Relaxed structures: P63/mmc La(0001) on Cmcm InBr(010)

5 cells of La(0001) on 3 of InBr(010), with [1-100] along [10-1]; the film is strained by +2.3% and −1.7% in the plane and −0.3% along its normal. The learned potential PET-MAD placed the film on the substrate, for up to three pairs of terminations. DFT then relaxed up to 6 Å on each side of the interface, with the rest of the substrate held and the rest of the film rigid, and the same atoms of each slab alone.

The interface (Br24In24La20), relaxed in r2SCAN+rVV10:
68
Lattice="4.4992 4.5398 0 -8.9983 4.5398 0 0 0 48" pbc="T T F"
In -4.498 3.402 7.432
In 0.002 3.402 7.432
In -4.498 7.942 7.432
Br -2.25 1.142 8.02
Br -6.749 5.682 8.02
Br -2.25 5.682 8.02
Br -4.499 3.412 10.422
Br 0 3.412 10.422
Br -4.499 7.952 10.422
In -2.249 1.138 11.003
In -6.748 5.678 11.003
In -2.249 5.678 11.003
In -6.749 3.405 13.575
In -2.25 3.405 13.575
In 2.25 3.405 13.575
Br 0 1.135 14.169
Br -4.499 5.675 14.169
Br 0 5.675 14.169
Br -6.749 3.405 16.56
Br -2.25 3.405 16.56
Br 2.25 3.405 16.56
In 0 1.135 17.154
In -4.499 5.675 17.154
In 0 5.675 17.154
In -4.499 3.405 19.683
In 0 3.405 19.683
In -4.499 7.945 19.683
Br -2.25 1.135 20.276
Br -6.749 5.675 20.276
Br -2.25 5.675 20.276
Br -4.499 3.405 22.668
Br 0 3.405 22.668
Br -4.499 7.945 22.668
In -2.25 1.135 23.262
In -6.749 5.675 23.262
In -2.25 5.675 23.262
In -6.717 3.43 25.651
In -2.121 3.168 25.81
In 2.036 3.537 25.802
Br -0.053 0.981 26.313
Br -4.425 5.773 26.308
Br -0.006 5.767 26.313
In -3.115 4.262 28.514
In -5.969 7.039 28.54
Br -6.533 3.708 28.948
Br -0.86 1.267 29.822
Br 0.067 4.867 29.805
In -4.211 5.965 30.765
La -7.615 4.965 31.646
La -0.796 7.116 31.616
La -1.669 3.414 31.888
La 2.177 4.098 31.909
La -4.248 6.035 33.804
La -3.161 1.902 34.688
La 0.661 2.568 34.682
La 3.837 3.999 35.161
La -1.744 5.117 35.157
La -6.052 4.196 35.287
La -1.176 0.859 38.074
La -3.876 3.583 38.074
La -0.277 4.49 38.074
La -6.575 6.306 38.074
La -2.976 7.214 38.074
La 0.298 2.377 40.837
La -6 4.193 40.837
La -2.401 5.101 40.837
La 1.198 6.009 40.837
La -5.101 7.825 40.837

The strained slab of P63/mmc La(0001) alone (La20), relaxed in r2SCAN+rVV10:
20
Lattice="4.4992 4.5398 0 -8.9983 4.5398 0 0 0 22.4" pbc="T T F"
La -1.41 3.276 6.894
La 2.203 4.192 6.898
La -7.704 5.083 6.9
La -4.105 6.009 6.897
La -0.497 6.904 6.9
La -2.941 1.722 9.679
La 0.655 2.633 9.666
La -5.646 4.447 9.663
La -2.048 5.359 9.677
La -4.744 8.072 9.682
La -0.827 1.085 12.761
La -3.526 3.809 12.761
La 0.073 4.717 12.761
La -6.226 6.533 12.761
La -2.627 7.441 12.761
La -2.951 1.696 15.524
La 0.648 2.604 15.524
La -5.651 4.42 15.524
La -2.052 5.328 15.524
La -4.751 8.052 15.524
